Relaxed surfaces of Co15Ti8Si8 (F-43m)

Miller indices refer to the conventional cell with roughly a = 11.4 Å. A slab's termination, or an adsorbate's site, needn't be the most stable one. Unless it was free, the lattice is the bulk crystal's, which may come from another functional.

A (110) slab (45 Co, 24 Si and 24 Ti atoms, net moment 29.5 μB), relaxed in r2SCAN with the first 31 atoms held:
93
Lattice="8.0405 0 0 0 11.371 0 0 0 24.8751" pbc="T T F"
Co 4.02 0 11.37
Ti 2.023 1.412 11.37
Ti 6.018 1.412 11.37
Co 0 2.843 11.37
Co 4.02 2.814 11.37
Si 1.998 4.255 11.37
Si 6.043 4.255 11.37
Co 0 5.701 11.37
Ti 2.135 7.019 11.37
Ti 5.906 7.019 11.37
Co 0 8.528 11.37
Co 4.02 8.557 11.37
Si 1.977 9.926 11.37
Si 6.064 9.926 11.37
Co 0 11.356 11.37
Ti 4.02 4.352 13.256
Si 0 7.131 13.347
Co 2.03 0 13.36
Co 6.01 0 13.36
Si 0 1.43 13.368
Si 4.02 1.445 13.414
Co 2.021 2.843 13.391
Co 6.02 2.843 13.391
Ti 0 4.273 13.393
Co 1.99 5.685 13.401
Co 6.051 5.685 13.401
Si 4.02 7.116 13.393
Co 1.999 8.528 13.37
Co 6.041 8.528 13.37
Ti 4.02 9.959 13.368
Ti 0 10.038 13.505
Ti 1.983 7.088 7.234
Ti 6.057 7.088 7.234
Ti 1.959 1.446 7.319
Ti 6.081 1.446 7.319
Si 2.023 4.253 7.374
Si 6.017 4.253 7.374
Si 2.05 9.855 7.4
Si 5.991 9.855 7.4
Co 4.02 11.282 7.431
Co 4.02 2.933 7.542
Co 0 2.978 7.511
Co 0 5.607 7.461
Co 4.02 5.584 7.483
Co 0 8.552 7.511
Co 4.02 8.563 7.489
Ti 0 10.042 9.229
Co 2.02 0.052 9.335
Co 6.02 0.052 9.335
Si 0 1.436 9.308
Si 4.02 1.433 9.315
Co 1.987 5.739 9.321
Co 6.053 5.739 9.321
Si 4.02 7.122 9.303
Co 2.026 2.821 9.354
Co 6.014 2.821 9.354
Ti 0 4.288 9.383
Si 0 7.129 9.351
Co 2 8.483 9.363
Co 6.041 8.483 9.363
Ti 4.02 9.956 9.385
Ti 4.02 4.385 9.528
Ti 1.888 1.332 15.365
Ti 6.152 1.332 15.365
Co 0 2.918 15.415
Co 4.02 2.861 15.365
Si 2.027 4.243 15.434
Si 6.013 4.243 15.434
Co 0 5.635 15.422
Co 4.02 5.63 15.408
Ti 2.003 7.099 15.385
Ti 6.038 7.099 15.385
Co 0 8.55 15.411
Co 4.02 8.572 15.41
Si 2.022 9.945 15.438
Si 6.018 9.945 15.438
Co 4.02 11.346 15.404
Co 2.027 0.094 17.304
Co 6.013 0.094 17.304
Si 4.02 1.435 17.349
Co 2.013 2.743 17.27
Co 6.027 2.743 17.27
Co 2.011 5.748 17.288
Co 6.029 5.748 17.288
Co 2.017 8.459 17.311
Co 6.023 8.459 17.311
Ti 0 10.048 17.319
Si 0 1.434 17.398
Si 0 7.094 17.388
Si 4.02 7.093 17.387
Ti 4.02 4.24 17.488
Ti 0 4.258 17.508
Ti 4.02 9.962 17.515

A (111) slab (30 Co, 16 Si and 16 Ti atoms, net moment 14 μB), relaxed in r2SCAN with the first 23 atoms held:
62
Lattice="8.0405 0 0 -4.0203 6.9633 0 0 0 27.0691" pbc="T T F"
Si 0 4.642 11.447
Si 1.977 1.141 11.476
Si 6.064 1.141 11.476
Si 4.02 4.681 11.476
Co 0 0 12.283
Co 4.02 0.023 12.266
Co 2.03 3.47 12.266
Co 6.01 3.47 12.266
Ti 4.02 2.321 13.088
Ti 0 2.465 13.154
Ti -1.886 5.731 13.154
Ti 1.886 5.731 13.154
Co 1.999 1.154 13.915
Co 6.041 1.154 13.915
Co 4.02 4.655 13.915
Si 0 0 14.703
Si 4.02 0.014 14.75
Si 2.022 3.475 14.75
Si 6.018 3.475 14.75
Co 0 2.298 15.582
Co 4.02 2.321 15.565
Co -2.03 5.814 15.582
Co 2.03 5.814 15.582
Co -1.971 3.504 7.579
Co 1.971 3.504 7.579
Co 0 6.918 7.579
Si 4.02 2.321 8.222
Si 0 2.348 8.26
Si -1.987 5.789 8.26
Si 1.987 5.789 8.26
Co 1.996 1.152 8.945
Co 6.045 1.152 8.945
Co 4.02 4.659 8.945
Co 0 4.642 9.015
Ti 0 0 9.634
Ti 4.02 0.015 9.824
Ti 2.023 3.474 9.824
Ti 6.017 3.474 9.824
Co 4.02 2.321 10.642
Co 0 2.311 10.664
Co -2.019 5.808 10.664
Co 2.019 5.808 10.664
Ti 0 4.642 16.189
Ti 2.002 1.156 16.387
Ti 6.038 1.156 16.387
Ti 4.02 4.651 16.387
Co -2.005 3.485 17.245
Co 2.005 3.485 17.245
Co 0 6.957 17.245
Co 0 0 17.262
Si 0 2.329 18.104
Si 4.02 2.321 18.132
Si -2.003 5.799 18.104
Si 2.003 5.799 18.104
Co 0 4.642 18.672
Co 2.008 1.159 18.764
Co 6.033 1.159 18.764
Co 4.02 4.645 18.764
Ti 0 0 19.624
Ti -1.994 3.491 19.608
Ti 1.994 3.491 19.608
Ti 0 6.945 19.608

A (311) slab (45 Co, 24 Si and 24 Ti atoms, net moment 32 μB), relaxed in r2SCAN with the first 35 atoms held:
93
Lattice="8.0405 0 0 -4.0203 13.3337 0 0 0 25.0427" pbc="T T F"
Si 2.044 1.808 10.836
Si 5.997 1.808 10.836
Si 0 8.465 10.778
Si 4.02 8.5 10.812
Co 0 6.067 11.229
Co -1.999 12.737 11.247
Co 1.999 12.737 11.247
Ti 4.02 3.787 11.645
Ti 0 3.629 11.658
Ti -1.997 10.299 11.679
Ti 1.997 10.299 11.679
Co 0 1.224 12.074
Co 4.02 1.212 12.1
Co -1.99 7.897 12.109
Co 1.99 7.897 12.109
Si 1.998 5.451 12.536
Si 6.043 5.451 12.536
Si 4.02 12.114 12.515
Si 0 12.162 12.521
Co 2.021 3.021 12.952
Co 6.02 3.021 12.952
Co 0 9.697 12.957
Co 4.02 9.691 12.971
Ti 4.02 7.198 13.253
Ti 0 7.288 13.383
Ti 1.886 0.569 13.465
Ti 6.155 0.569 13.465
Co 0 4.849 13.814
Co 4.02 4.836 13.84
Co -1.99 11.497 13.806
Co 1.99 11.497 13.806
Si 0 2.439 14.24
Si 4.02 2.404 14.207
Si -2.044 9.081 14.264
Si 2.044 9.081 14.264
Si 0.001 1.213 7.544
Si 1.973 7.858 7.601
Co 6.08 5.751 7.965
Co 3.999 12.241 8.025
Co 1.995 5.541 8.076
Ti 6.086 3.042 8.185
Ti 1.968 3.05 8.175
Ti 0.014 9.669 8.229
Ti 3.975 9.716 8.162
Co 4.015 7.263 8.645
Co 1.912 0.616 8.751
Co 6.119 0.64 8.752
Co 0.004 7.263 8.756
Si 4.027 4.81 8.984
Si 0.01 4.893 9.109
Si -2.058 11.519 9.075
Si 2.043 11.554 9.108
Co -2.012 9.091 9.449
Co 4.039 2.449 9.466
Co -0.007 2.497 9.543
Co 2.003 9.138 9.563
Ti -0.007 13.292 9.785
Ti 0.002 0.015 10.011
Ti 2.194 6.614 10.075
Ti 5.854 6.625 10.086
Co 2 4.162 10.337
Co 6.052 4.177 10.335
Co -0.003 10.874 10.331
Co 4.022 10.859 10.371
Co 4.014 0.051 14.676
Co -2.016 6.72 14.71
Co 2.018 6.699 14.692
Ti 2.027 4.218 15.134
Ti 6.027 4.245 15.086
Ti -0.004 10.906 15.072
Ti 4.025 11.06 15.074
Co 5.996 1.772 15.498
Co 0.007 8.422 15.511
Co 4.015 8.482 15.534
Co 2.036 1.792 15.571
Si 0 6.022 15.999
Si 4.035 6.076 16.008
Si -1.967 12.733 16.038
Si 1.955 12.692 15.99
Co -0.021 3.577 16.377
Co 4.068 3.616 16.367
Co -1.972 10.293 16.375
Co 1.974 10.258 16.368
Ti -0.045 1.042 16.63
Ti 4.041 1.192 16.893
Ti 1.995 7.827 16.864
Ti -1.991 7.861 16.874
Co 6.041 5.348 17.03
Co 0.005 12.001 17.012
Co 2.023 5.325 17.075
Co 4.001 12.036 17.071
Si 6.045 3.003 17.507
Si 0.002 9.694 17.507

A (100) slab (30 Co, 16 Si and 16 Ti atoms, net moment 26.7 μB), relaxed in r2SCAN with the first 31 atoms held:
62
Lattice="8.0405 0 0 0 8.0405 0 0 0 24.753" pbc="T T F"
Co 0 0 10.237
Co 4.02 0 10.208
Co 1.999 2.021 10.208
Co 6.041 2.021 10.208
Co 0 4.02 10.208
Co 4.02 4.02 10.179
Co 1.999 6.02 10.208
Co 6.041 6.02 10.208
Ti 1.997 0 11.638
Ti 6.043 0 11.638
Si 0 2.044 11.606
Si 4.02 1.998 11.621
Si 0 5.997 11.606
Si 4.02 6.043 11.621
Ti 2.135 4.02 11.717
Ti 5.906 4.02 11.717
Co 0 4.02 13.035
Co 0 0 13.051
Co 4.02 0 13.066
Co 1.99 1.99 13.051
Co 6.051 1.99 13.051
Co 1.99 6.051 13.051
Co 6.051 6.051 13.051
Ti 4.02 2.135 14.384
Ti 4.02 5.906 14.384
Si 2.044 0 14.496
Si 5.997 0 14.496
Ti 0 1.997 14.463
Si 1.998 4.02 14.481
Si 6.043 4.02 14.481
Ti 0 6.043 14.463
Co 4.02 0 7.323
Co 2.142 1.97 7.43
Co 5.899 1.97 7.43
Co 2.142 6.071 7.43
Co 5.899 6.071 7.43
Co 0 4.02 7.483
Co 4.02 4.02 7.476
Ti 0 1.943 8.659
Si 1.99 4.02 8.714
Si 6.05 4.02 8.714
Ti 0 6.098 8.659
Si 2.043 0 8.783
Si 5.998 0 8.783
Ti 4.02 2.025 8.777
Ti 4.02 6.015 8.777
Co 4.02 0 15.856
Co 2.014 2.007 15.935
Co 6.027 2.007 15.935
Co 0 4.02 15.902
Co 2.014 6.033 15.935
Co 6.027 6.033 15.935
Co 0 0 15.96
Co 4.02 4.02 15.989
Si 4.02 1.989 17.245
Si 4.02 6.051 17.245
Si 0 2.01 17.27
Si 0 6.031 17.27
Ti 2.069 0 17.408
Ti 5.971 0 17.408
Ti 1.969 4.02 17.418
Ti 6.071 4.02 17.418
